Relaxed structures: amorphous Si13Ge7S80

A learned potential made each cell by melting and quenching, and set its density. DFT then relaxed only the atoms.

A cell of the glass (Ge6S64Si10), relaxed in r2SCAN-D3:
80
Lattice="13.3542 0 0 0 13.3542 0 0 0 13.3542" pbc="T T T"
S 1.554 3.32 0.037
S 6.591 0.057 0.151
S 11.926 9.622 0.218
Si 5.751 11.439 0.182
S 11.772 5.802 0.403
S 8.951 7.393 0.655
S 2.038 9.626 0.738
S 7.899 3.037 0.947
Si 3.301 4.129 0.998
S 0.223 12.6 1.047
S 10.14 12.776 1.023
S 2.252 13.074 1.222
S 4.608 2.505 1.301
S 10.065 5.909 1.518
Si 2.826 11.167 2.001
S 9.497 2.479 2.112
S 12.28 8.877 2.144
S 4.937 10.949 2.107
S 6.16 5.496 2.335
Si 6.292 3.316 2.41
S 9.277 0.503 2.56
S 2.589 5.078 2.774
S 11.416 10.094 3.522
Ge 4.476 5.834 3.706
S 2.015 10.793 3.948
S 9.566 9.297 4.029
S 4.24 8.012 4.142
S 6.546 2.5 4.224
S 3.799 0.613 4.254
S 8.603 5.214 5.011
Si 2.396 12.574 5.08
S 0.378 13.318 5.225
S 10.374 6.277 5.26
S 6.907 12.491 5.644
S 9.88 8.211 5.746
S 4.799 5.261 5.844
Ge 4.914 0.098 6.091
Si 4.566 7.369 6.146
S 12.072 3.039 6.363
S 13.314 7.799 6.527
S 8.954 2.409 6.571
Ge 0.436 1.58 6.727
S 1.537 6.554 6.67
S 8.179 4.359 6.805
S 6.345 8.402 6.791
S 2.189 2.932 6.92
S 3.327 12.127 6.955
S 5.378 1.783 7.517
S 7.692 12.382 7.546
S 3.029 7.729 7.589
S 10.699 2.337 7.728
Ge 7.393 1.169 8.074
S 12.344 7.586 8.418
S 0.36 1.032 8.889
Si 6.399 8.228 8.922
Si 1.576 2.816 8.99
S 4.837 9.626 9.331
S 12.307 9.343 9.36
S 0.112 4.201 9.709
S 6.171 6.253 9.684
S 8.329 8.764 9.675
S 9.922 5.567 10.067
S 7.705 1.776 10.18
S 3.239 2.885 10.296
S 0.883 9.503 10.31
S 1.249 5.683 10.625
S 9.508 0.867 10.657
Ge 8.143 6.771 10.671
S 9.116 12.232 10.921
S 4.234 9.454 11.316
S 0.605 11.294 11.269
S 9.855 4.137 11.585
Si 2.454 4.318 11.73
S 4.365 11.432 11.911
S 11.61 4.099 12.577
S 3.977 5.399 12.735
S 7.489 6.597 12.799
Ge 8.413 12.226 13.073
S 7.469 10.208 13.313
Si 0.381 10.738 13.336

A cell of the glass (Ge5S64Si11), relaxed in r2SCAN-D3:
80
Lattice="13.3522 0 0 0 13.3522 0 0 0 13.3522" pbc="T T T"
S 9.922 10.546 0.044
S 11.724 4.458 0.176
S 1.469 8.476 0.235
S 7.015 8.075 0.314
Ge 5.222 12.08 0.431
S 5.342 1.95 0.797
S 13.119 7.572 1.044
S 1.719 11.825 1.248
S 12.849 1.174 1.726
Si 0.987 2.679 1.991
Ge 11.717 4.578 2.401
S 0.864 10.486 2.632
S 5.017 11.371 2.564
Si 1.054 13.344 2.597
S 7.267 4.682 2.746
S 2.412 1.536 3.124
S 10.339 3.051 3.219
S 0.442 4.374 3.17
S 10.565 6.331 3.152
S 9.565 12.59 3.311
S 6.353 12.439 3.646
Si 9.191 4.784 3.719
S 8.087 11.252 3.745
S 0.591 11.961 4.136
Si 6.656 4.646 4.776
S 5.142 6.102 5.14
S 10.401 13.205 5.082
S 5.809 2.806 5.482
S 8.543 5 5.733
S 9.258 1.427 5.819
S 5.504 10.165 6.554
S 11.362 7.68 6.813
S 5.63 12.19 6.823
S 12.388 4.596 6.99
S 3.607 9.56 7.021
S 13.059 6.658 7.076
S 0.749 3.588 7.267
Ge 5.056 5.547 7.294
S 5.865 3.448 7.456
S 8.384 0.769 7.572
S 11.667 1.084 7.834
S 1.402 12.997 8.126
S 3.17 5.909 8.426
S 6.279 7.025 8.421
S 10.534 8.189 8.73
S 10.407 10.181 8.754
S 5.815 12.371 8.896
Si 9.93 1.171 9.047
S 3.599 9.351 9.093
Ge 0.067 1.109 9.194
S 0.967 3.159 9.302
Si 4.396 7.394 9.349
S 4.307 0.229 9.51
S 12.222 10.976 9.521
S 2.586 12.473 9.714
S 9.945 3.128 9.933
S 0.877 7.606 10.527
S 9.56 13.002 10.523
S 7.35 9.401 10.679
S 6.666 1.85 10.875
Si 11.529 12.346 11.015
S 12.655 6.355 11.079
S 9.027 6.249 11.157
S 13 0.516 11.293
Si 8.312 3.113 11.313
S 7.353 5.008 11.252
S 4.369 7.203 11.47
S 0.781 9.213 11.782
Si 8.402 8.106 12.034
Ge 5.689 8.902 12.07
S 4.242 10.522 12.507
S 10.354 8.646 12.64
Si 6.995 1.326 12.932
Si 13.252 5.87 13.085
S 11.601 11.651 13.062
S 4.064 0.583 13.246
S 8.799 2.395 13.283
S 1.652 3.147 13.339
S 1.944 5.188 13.291
S 7.324 12.6 13.295

A cell of the glass (Ge6S64Si10), relaxed in r2SCAN-D3:
80
Lattice="13.3542 0 0 0 13.3542 0 0 0 13.3542" pbc="T T T"
S 9.552 0.524 0.15
S 7.377 7.499 0.204
S 10.157 9.202 0.83
S 6.718 1.991 0.968
S 9.24 7.396 1.083
Si 11.64 3.293 1.431
S 4.775 12.238 1.38
S 12.515 5.233 1.638
Si 8.649 1.622 1.712
S 6.638 11.497 1.793
S 3.297 10.845 1.878
S 9.602 3.547 1.989
S 3.828 6.912 2.439
S 12.515 1.638 2.502
S 4.935 5.162 2.708
S 3.293 1.603 2.828
S 2.321 11.428 3.533
S 8.708 0.756 3.651
S 2.155 3.098 3.73
Ge 7.17 12.493 3.741
S 2.375 6.709 3.837
S 5.005 1.641 3.98
Si 0.152 2.467 4.195
S 12.645 4.348 4.747
S 8.514 6.225 4.68
S 8.158 10.745 4.746
Ge 5.369 5.775 4.822
S 5.382 13.183 4.922
S 6.847 7.435 4.968
S 11.457 8.566 5.053
S 3.136 10.228 5.123
S 3.5 6.749 5.605
S 13.061 1.011 5.692
S 9.583 3.285 5.917
S 11.705 10.404 6.033
S 6.132 4.137 6.117
Si 8.148 4.829 6.251
S 11.754 7.237 6.53
S 1.91 10.851 6.603
Si 0.064 4.766 6.684
S 0.484 6.87 6.655
Ge 8.602 11.394 6.809
S 9.021 0.232 6.922
S 2.964 0.725 6.954
Si 1.039 1.63 7.242
S 1.799 3.648 7.216
S 10.396 10.279 7.588
S 2.86 12.226 7.83
Ge 10.148 3.828 7.982
S 6.836 10.846 8.043
S 8.622 5.436 8.247
S 12.184 4.542 8.415
S 12.164 12.964 8.677
Si 10.106 0.348 8.763
S 6.062 0.866 8.75
S 0.056 1.215 9.111
S 9.829 2.287 9.58
Ge 7.091 12.41 9.611
S 1.205 7.303 10.001
S 13.153 8.836 10.018
S 3.791 9.917 9.962
S 4.663 1.519 10.135
S 4.793 3.564 10.167
S 9.262 12.407 10.232
S 4.612 8.221 10.732
S 4.211 11.503 11.222
S 6.237 11.633 11.527
S 11.551 6.127 11.656
S 7.629 6.654 11.695
Si 12.255 8.13 11.832
S 7.484 4.624 11.944
S 5.473 4.159 12.013
Si 1.749 7.094 12.078
S 10.633 9.474 12.173
Ge 7.672 1.224 12.38
S 1.578 4.999 12.459
S 3.749 7.762 12.554
S 12.052 2.963 12.705
Si 12.828 4.936 12.898
S 0.437 8.245 13.316

A cell of the glass (Ge5S64Si11), relaxed in r2SCAN-D3:
80
Lattice="13.3522 0 0 0 13.3522 0 0 0 13.3522" pbc="T T T"
S 8.704 6.928 0.249
S 12.035 8.078 0.345
S 1.581 9.985 0.294
S 3.663 3.596 0.638
Si 4.761 5.412 0.613
S 9.208 10.157 0.951
S 5.727 9.069 1.245
S 8.967 3.258 1.362
S 2.295 0.613 1.512
Ge 7.839 8.499 1.54
S 10.533 1.944 1.63
S 0.457 13.078 1.827
S 6.451 1.22 1.913
S 2.307 3.719 2.222
Ge 1.303 11.051 2.238
S 12.198 2.968 2.309
S 5.492 5.864 2.606
S 7.494 2.817 2.708
Si 4.835 7.873 2.813
S 2.726 7.989 2.831
S 2.702 1.887 3.073
S 7.04 12.98 3.058
S 13.176 9.715 3.295
S 11.191 5.965 3.54
S 3.143 11.401 3.475
S 8.816 6.004 3.556
S 8.476 7.988 3.722
S 12.287 2.854 4.301
Si 3.219 9.445 4.321
S 5.238 8.824 4.69
S 5.909 13.149 4.771
S 11.854 4.907 5.004
Si 0.259 10.166 5.329
S 8.483 5.429 5.725
S 0.041 12.252 5.728
S 2.725 4.079 5.819
S 8.526 3.495 6.016
S 2.079 9.357 6.095
S 9.941 12.085 6.08
S 6.997 0.742 6.237
S 6.541 2.732 6.292
S 2.328 5.979 6.501
S 12.111 9.341 6.594
Si 11.814 11.438 6.893
S 3.598 1.242 7.085
S 0.093 1.981 7.285
S 4.063 6.768 7.31
Si 2.16 2.686 7.385
S 8.766 11.287 7.601
S 9.412 1.376 8.511
Ge 3.116 12.79 8.692
S 11.948 12.014 8.932
S 5.444 12.217 8.915
Si 13.334 3.001 9.128
Ge 9.813 12.615 9.074
S 11.793 4.511 9.177
S 1.966 3.71 9.261
S 4.023 6.575 9.329
S 5.303 4.931 9.671
S 10.823 7.343 10.36
Si 8.584 1.403 10.484
Si 5.269 0.017 10.639
S 3.313 0.743 10.686
S 6.532 1.796 10.771
S 12.687 1.855 10.821
Si 11.391 3.528 11.025
S 6.627 5.664 11.027
S 1.058 6.912 10.984
S 10.05 9.128 11.107
S 9.141 12.789 11.175
S 9.361 3.127 11.502
Ge 12.363 6.764 11.918
S 4.208 10.783 11.915
S 2.188 5.652 12.113
S 2.279 11.402 12.326
S 5.578 12.214 12.478
S 11.93 4.737 12.723
S 6.333 4.583 12.774
S 3.61 6.966 13.064
Si 10.042 8.561 13.154

A cell of the glass (Ge6S64Si10), relaxed in r2SCAN-D3:
80
Lattice="13.3542 0 0 0 13.3542 0 0 0 13.3542" pbc="T T T"
S 7.255 5.138 0.31
S 1.229 2.769 0.44
Si 8.477 6.886 0.444
S 13.335 1.23 1.148
S 0.549 4.452 1.353
Ge 2.126 7.964 1.361
S 10.008 3.216 1.46
Si 8.019 3.909 1.886
S 0.023 7.308 1.871
S 6.718 2.192 2.049
S 2.325 10.085 1.997
S 8.189 0.694 2.102
S 8.356 7.855 2.343
S 3.538 6.573 2.372
S 12.558 8.952 2.843
S 9.782 1.685 2.865
S 3.569 3.201 3.02
Ge 2.135 4.909 2.956
S 9.309 6.329 3.372
Si 0.938 9.929 3.617
S 7.896 4.876 3.787
S 0.277 11.916 4.001
S 3.854 0.101 4.637
S 0.707 1.855 4.601
S 10.121 11.787 4.72
Ge 2.938 2.136 4.854
S 1.369 5.354 5.048
S 6.688 11.811 5.144
S 2.048 8.961 5.161
S 6.884 1.987 5.438
Si 5.668 0.247 5.722
Ge 12.143 11.73 5.667
S 3.193 5.215 5.955
S 11.267 3.164 6.181
S 7.066 7.584 6.205
Si 12.963 1.859 6.436
Ge 8.572 11.939 6.361
S 8.881 8.562 6.493
S 3.462 3.28 6.693
S 12.431 9.852 6.829
Si 1.214 9.77 6.943
S 12.467 13.288 7.208
S 8.146 4.71 7.279
Si 7.185 1.554 7.498
S 2.222 11.566 7.518
S 12.657 6.101 7.702
S 6.727 6.269 7.695
S 8.921 0.309 7.753
S 5.401 0.398 7.841
S 8.684 10.176 7.759
Si 12.122 4.042 7.933
S 0.45 2.742 8.166
S 1.772 8.519 8.589
S 7.617 3.311 8.685
Si 2.617 10.366 9.239
S 10.933 4.153 9.704
S 4.717 10.288 9.684
Ge 11.822 6.198 9.761
S 2.824 5.129 9.918
S 10.461 7.95 9.88
S 4.816 8.318 10.398
S 4.243 2.459 10.479
S 7.193 0.95 10.743
S 13.132 10.836 10.656
S 1.033 4.575 10.878
S 1.754 11.265 10.988
S 4.289 4.527 11.156
S 0.031 6.283 11.374
S 11.588 0.869 11.566
S 5.322 1.25 11.648
Si 10.018 8.167 11.948
S 8.554 1.89 12.04
S 7.912 8.315 12.325
S 12.785 9.536 12.293
S 4.555 8.193 12.383
S 2.472 7.813 12.516
S 9.791 0.402 12.611
S 10.836 9.998 12.716
S 12.972 0.09 12.832
S 10.485 6.479 13.175

A cell of the glass (Ge6S64Si10), relaxed in r2SCAN-D3:
80
Lattice="13.3542 0 0 0 13.3542 0 0 0 13.3542" pbc="T T T"
Ge 4.741 8.847 0.032
S 10.502 2.671 0.065
S 12.333 8.123 0.098
S 13.333 0.454 0.22
Ge 0.966 2.47 0.188
S 1.385 5.567 0.386
S 3.157 2.36 0.644
S 9.82 6.171 0.877
S 13.311 4.235 1.094
S 7.278 3.769 1.227
S 5.975 0.334 1.269
Ge 7.765 1.617 1.483
S 3.068 11.93 1.74
S 10.895 10.589 1.896
S 4.473 8.642 2.234
S 13.319 13.156 2.178
S 9.645 9.116 2.63
S 0.945 9.588 2.588
S 3.353 2.658 2.676
Si 2.999 10.08 2.84
S 1.857 13.122 2.939
S 3.979 4.529 3.072
Si 6.47 13.185 3.284
S 6.687 11.071 3.528
S 8.21 1.023 3.598
S 2.355 5.709 3.731
S 12.295 7.297 3.752
S 10.612 8.4 4.288
S 0.483 8.466 4.316
S 4.944 0.159 4.754
S 1.103 4.465 4.754
S 7.651 6.399 4.837
S 3.396 10.264 4.929
Si 5.208 11.408 5.02
S 5.918 3.826 5.374
S 10.68 4.666 5.398
S 5.792 5.845 5.615
Si 8.757 5.149 6.191
S 1.998 3.584 6.362
S 7.517 3.453 6.672
S 6.151 10.815 6.84
Si 11.265 5.423 7.314
S 10.667 12.131 7.3
S 12.761 6.942 7.361
S 3.279 12.976 7.608
S 2.324 4.921 7.926
S 9.366 6.059 8.026
Ge 4.874 11.636 8.448
S 12.232 3.956 8.524
Si 0.365 5.477 8.587
S 0.286 0.768 8.708
S 7.814 13.309 8.775
S 0.515 10.855 8.868
Ge 12.25 12.389 8.853
Si 9.438 11.922 9.044
Si 1.749 12.604 9.042
S 9.03 9.814 9.197
S 3.81 9.917 9.399
S 5.922 3.409 9.608
S 6.275 12.599 9.945
S 7.787 3.139 10.416
S 0.657 6.396 10.483
S 10.829 12.507 10.574
S 6.788 8.368 10.902
S 2.616 12.824 11.011
S 4.52 3.159 11.075
S 8.466 4.945 11.202
S 8.539 9.572 11.191
Si 3.3 10.831 11.261
S 1.014 2.975 11.35
S 3.854 5.135 11.381
Si 1.714 4.95 11.669
S 3.018 7.983 12.23
S 1.781 9.644 12.17
S 11.067 6.809 12.625
S 4.947 10.928 12.635
S 6.539 7.631 12.767
S 9.237 1.041 13.277
Ge 8.994 4.341 13.285
S 11.379 9.987 13.341
